Crystal record: BaCaBiF (P4/nmm)

BaCaBiF was built from BaMgBiF (P4/nmm; itself a constructed crystal) by replacing Mg by Ca.

The geometry is from r2SCAN (our DFT code, 500 eV cutoff) under symmetry constraints. Single-point runs followed with the hybrid HSE06 (our DFT code). Values from PBEsol (our DFT code) and the machine-learned potential PET-MAD-S 1.6 follow a separate relaxation.

Computing times, on virtual CPUs of a shared AMD EPYC server
Method | k-points | One run
r2SCAN (our DFT code) | 6×6×3 | 45 s on 1 CPU
r2SCAN (GPAW) | 6×6×3 | not given
PBEsol (our DFT code) | 6×6×3 | 23 s on 1 CPU
PBEsol0 (VASP) | 3×3×2 | not given
HSE06 (our DFT code) | 3×3×2 | 37 s on 1 CPU
HSE06 (VASP) | 3×3×2 | not given
PET-MAD-S 1.6 | n/a | under 1 s on 1 CPU
One run is the wall time to compute the 8-atom cell from scratch, at fixed geometry with those k-points, plus any analysis of its bands, orbitals and charges, which differs between methods.

Spin-orbit coupling is left out of the properties listed below, though the crystal holds Bi.

Property | Method and value
Band gap (eV) | r2SCAN gives 1.32, HSE06 gives 1.54, PBEsol gives 0.91
Formation energy (eV/atom) | r2SCAN gives −2.221, PBEsol gives −1.996, PET-MAD-S 1.6 gives −2.259
Volume per atom (Å³) | r2SCAN gives 30.62, PBEsol gives 29.46, PET-MAD-S 1.6 gives 30.46
Bulk modulus (GPa) | PBEsol gives 33, PET-MAD-S 1.6 gives 33
Harmonic-mean electron mass (m_e) | r2SCAN gives 0.701, PBEsol gives 0.724
Shear modulus (GPa) | PBEsol gives 16, PET-MAD-S 1.6 gives 19
Debye temperature from elasticity (K) | PBEsol gives 182, PET-MAD-S 1.6 gives 194

In r2SCAN the gap is indirect; the valence edge is mainly Bi p. The hybrid PBEsol0 in the program VASP disagrees on the band gap, giving 2.29 eV. AK13 in the program VASP disagrees on the harmonic-mean electron mass, giving 0.984 m_e.

At 0 K, PBEsol finds no imaginary vibration at the zone centre.

The crystal is tetragonal (P4/nmm). Its primitive cell in extended XYZ format, in Å:
8
Lattice="-4.9936 0 0 0 -4.9936 0 0 0 9.8232" pbc="T T T"
F 0 0 4.912
F -2.497 -2.497 4.912
Ca 0 0 0
Ca -2.497 -2.497 0
Ba -2.497 0 3.824
Ba 0 -2.497 5.999
Bi -2.497 0 7.86
Bi 0 -2.497 1.963